Relaxed structures: Fdd2 PdF4(100) on Pnnm FeSe2(001)

2 cells of PdF4(100) on 2 of FeSe2(001), with [001] along [010]; the film is strained by +2.8% and +1.1% in the plane and −1.7% along its normal. The learned potential PET-MAD placed the film on the substrate, for up to three pairs of terminations. DFT then relaxed up to 6 Å on each side of the interface, with the rest of the substrate held and the rest of the film rigid, and the same atoms of each slab alone.

The interface (80 F, 26 Fe, 20 Pd and 52 Se atoms), relaxed in r2SCAN+rVV10:
178
Lattice="0 5.745 0 -9.5407 0 0 0 0 60.48" pbc="T T F"
Se -5.728 3.684 7.546
Se -0.958 3.684 7.546
Se -8.583 2.055 7.553
Se -3.813 2.055 7.553
Fe -4.77 5.743 7.842
Fe 0 5.743 7.842
Fe -7.154 2.871 9.335
Fe -2.384 2.871 9.335
Se -6.162 0.778 9.403
Se -1.391 0.778 9.403
Se -8.148 4.964 9.4
Se -3.377 4.964 9.4
Se -8.523 2.126 11.132
Se -3.752 2.126 11.132
Se -5.79 3.62 11.133
Se -1.019 3.62 11.133
Fe -9.537 5.744 11.148
Fe -4.767 5.744 11.148
Se -6.137 0.75 12.925
Se -1.367 0.75 12.925
Fe -7.156 2.873 12.925
Fe -2.385 2.873 12.925
Se -8.174 4.995 12.925
Se -3.403 4.995 12.925
Fe -4.77 0 14.711
Fe 0 0 14.711
Se -8.523 2.122 14.711
Se -3.752 2.122 14.711
Se -5.788 3.623 14.711
Se -1.018 3.623 14.711
Se -6.137 0.75 16.497
Se -1.367 0.75 16.497
Fe -7.156 2.873 16.497
Fe -2.385 2.873 16.497
Se -8.174 4.995 16.497
Se -3.403 4.995 16.497
Fe -4.77 0 18.283
Fe 0 0 18.283
Se -8.523 2.122 18.283
Se -3.752 2.122 18.283
Se -5.788 3.623 18.283
Se -1.018 3.623 18.283
Se -6.137 0.75 20.069
Se -1.367 0.75 20.069
Fe -7.156 2.873 20.069
Fe -2.385 2.873 20.069
Se -8.174 4.995 20.069
Se -3.403 4.995 20.069
Fe -4.77 0 21.854
Fe 0 0 21.854
Se -8.523 2.122 21.854
Se -3.752 2.122 21.854
Se -5.788 3.623 21.854
Se -1.018 3.623 21.854
Se -6.137 0.75 23.64
Se -1.367 0.75 23.64
Fe -7.156 2.873 23.64
Fe -2.385 2.873 23.64
Se -8.174 4.995 23.64
Se -3.403 4.995 23.64
Fe -9.533 0.004 25.39
Fe -4.769 0.004 25.419
Se -8.517 2.126 25.436
Se -3.759 2.132 25.435
Se -5.787 3.623 25.437
Se -1.02 3.63 25.429
Se -1.389 0.773 27.125
Se -6.111 0.749 27.22
Fe -2.394 2.889 27.248
Se -8.142 5.011 27.195
Se -3.393 5.007 27.203
Fe -7.151 2.869 27.286
Fe -0.044 0.081 28.827
Se -8.634 2.114 28.859
Fe -4.716 5.714 28.937
Se -3.749 2.13 29.041
Se -5.72 3.597 29.025
Se -1.052 3.701 28.999
F -1.302 0.745 29.983
F -6.018 0.624 30.176
F -8.512 5.036 30.184
F -3.63 5.054 30.298
F -8.066 2.304 30.503
Pd -2.281 3.724 31.074
Pd -7.035 5.248 31.463
F -0.936 2.724 32.248
F -3.39 1.121 32.352
F -5.754 2.277 32.383
F -0.833 5.257 32.378
F -7.994 3.889 32.517
F -3.348 3.881 32.585
F -5.553 5.284 32.677
Pd -4.818 1.163 33.56
Pd -0.079 4.005 33.562
F -4.079 2.527 34.568
F -8.807 5.294 34.617
F -1.622 1.027 34.726
F -6.423 1.141 34.737
F -8.787 2.562 34.663
F -6.401 3.897 34.743
F -1.651 4.008 34.706
F -3.987 5.496 34.697
Pd -7.2 2.631 35.822
Pd -2.422 5.515 35.818
F -8.023 1.143 36.894
F -3.156 1.062 36.912
F -0.775 2.49 36.947
F -7.927 3.935 36.912
F -3.253 4.015 36.894
F -5.546 5.362 36.947
F -5.646 2.574 36.975
F -0.875 5.447 36.975
Pd -0.052 1.198 38.043
Pd -4.822 4.07 38.043
F -8.826 2.485 39.129
F -3.983 2.562 39.106
F -8.754 5.434 39.106
F -4.055 5.357 39.129
F -6.452 1.069 39.204
F -1.607 1.127 39.214
F -1.682 3.942 39.204
F -6.378 4 39.214
Pd -2.429 2.637 40.283
Pd -7.199 5.509 40.283
F -7.927 1.062 41.383
F -3.253 1.143 41.365
F -5.546 2.49 41.417
F -0.875 2.574 41.446
F -3.156 3.935 41.383
F -8.023 4.015 41.365
F -5.646 5.447 41.446
F -0.775 5.362 41.417
Pd -4.822 1.198 42.513
Pd -0.052 4.07 42.513
F -4.055 2.485 43.6
F -8.754 2.562 43.577
F -8.826 5.357 43.6
F -3.983 5.434 43.577
F -6.378 1.127 43.684
F -1.682 1.069 43.675
F -6.452 3.942 43.675
F -1.607 4 43.684
Pd -7.199 2.637 44.754
Pd -2.429 5.509 44.754
F -8.023 1.143 45.836
F -3.253 4.015 45.836
F -3.156 1.062 45.854
F -0.775 2.49 45.888
F -5.646 2.574 45.917
F -7.927 3.935 45.854
F -5.546 5.362 45.888
F -0.875 5.447 45.917
Pd -0.052 1.198 46.984
Pd -4.822 4.07 46.984
F -1.603 1.141 48.149
F -8.799 2.466 48.059
F -4.018 2.569 48.071
F -6.374 4.014 48.149
F -4.029 5.338 48.059
F -8.788 5.441 48.071
F -6.419 1.063 48.267
F -1.649 3.936 48.267
Pd -2.466 2.6 49.25
Pd -7.236 5.472 49.25
F -3.287 1.055 50.212
F -8.057 3.928 50.212
F -8.074 0.947 50.356
F -0.935 2.484 50.437
F -3.304 3.819 50.356
F -5.706 5.356 50.437
F -5.652 2.374 50.763
F -0.882 5.247 50.763
Pd -4.749 0.986 51.557
Pd -9.519 3.859 51.557
F -3.713 2.013 52.674
F -8.484 4.885 52.674
F -6.007 0.731 52.882
F -1.236 3.603 52.882

The strained slab of Fdd2 PdF4(100) alone (80 F and 20 Pd atoms), relaxed in r2SCAN+rVV10:
100
Lattice="0 5.745 0 -9.5407 0 0 0 0 38.4" pbc="T T F"
F -1.169 3.218 7.442
F -1.23 0.078 7.779
F -6.17 0.123 7.943
F -8.504 4.481 8.297
Pd -0.957 4.36 8.866
F -2.739 4.247 9.309
Pd -6.993 5.057 9.366
F -7.864 0.814 9.964
F -0.632 2.904 10.286
F -3.265 1.21 10.442
F -5.576 2.48 10.408
F -5.441 5.422 10.465
F -0.665 5.466 10.566
F -7.806 3.949 10.785
Pd -4.75 1.253 11.539
Pd -9.496 4.099 11.719
F -3.994 2.571 12.582
F -6.385 1.212 12.724
F -1.633 4.061 12.698
F -3.956 5.539 12.693
F -1.593 1.054 12.807
F -8.776 2.597 12.755
F -6.337 3.925 12.86
F -8.789 5.345 12.894
Pd -7.167 2.637 13.886
Pd -2.408 5.528 13.867
F -8.005 1.143 14.959
F -3.138 1.062 14.978
F -0.757 2.49 15.012
F -5.627 2.574 15.04
F -7.908 3.935 14.978
F -3.235 4.015 14.959
F -5.527 5.362 15.012
F -0.857 5.447 15.04
Pd -0.033 1.198 16.108
Pd -4.803 4.07 16.108
F -8.807 2.485 17.194
F -3.965 2.562 17.172
F -8.735 5.434 17.172
F -4.037 5.357 17.194
F -6.434 1.069 17.269
F -1.589 1.127 17.279
F -1.663 3.942 17.269
F -6.359 4 17.279
Pd -2.41 2.637 18.349
Pd -7.181 5.509 18.349
F -7.908 1.062 19.448
F -3.235 1.143 19.43
F -3.138 3.935 19.448
F -8.005 4.015 19.43
F -5.527 2.49 19.483
F -0.857 2.574 19.511
F -5.627 5.447 19.511
F -0.757 5.362 19.483
Pd -4.803 1.198 20.578
Pd -0.033 4.07 20.578
F -8.735 2.562 21.642
F -3.965 5.434 21.642
F -6.359 1.127 21.75
F -1.663 1.069 21.74
F -4.037 2.485 21.665
F -6.434 3.942 21.74
F -1.589 4 21.75
F -8.807 5.357 21.665
Pd -7.181 2.637 22.819
Pd -2.41 5.509 22.819
F -8.005 1.143 23.901
F -3.138 1.062 23.919
F -7.908 3.935 23.919
F -3.235 4.015 23.901
F -0.757 2.49 23.953
F -5.627 2.574 23.982
F -5.527 5.362 23.953
F -0.857 5.447 23.982
Pd -0.033 1.198 25.049
Pd -4.803 4.07 25.049
F -8.781 2.466 26.124
F -4 2.569 26.137
F -4.01 5.338 26.124
F -8.77 5.441 26.137
F -1.585 1.141 26.214
F -6.355 4.014 26.214
F -6.401 1.063 26.332
F -1.631 3.936 26.332
Pd -2.447 2.6 27.315
Pd -7.218 5.472 27.315
F -3.268 1.055 28.277
F -8.039 3.928 28.277
F -8.056 0.947 28.422
F -3.285 3.819 28.422
F -0.917 2.484 28.503
F -5.687 5.356 28.503
F -5.634 2.374 28.829
F -0.864 5.247 28.829
Pd -4.73 0.986 29.622
Pd -9.501 3.859 29.622
F -3.695 2.013 30.739
F -8.465 4.885 30.739
F -5.988 0.731 30.948
F -1.218 3.603 30.948
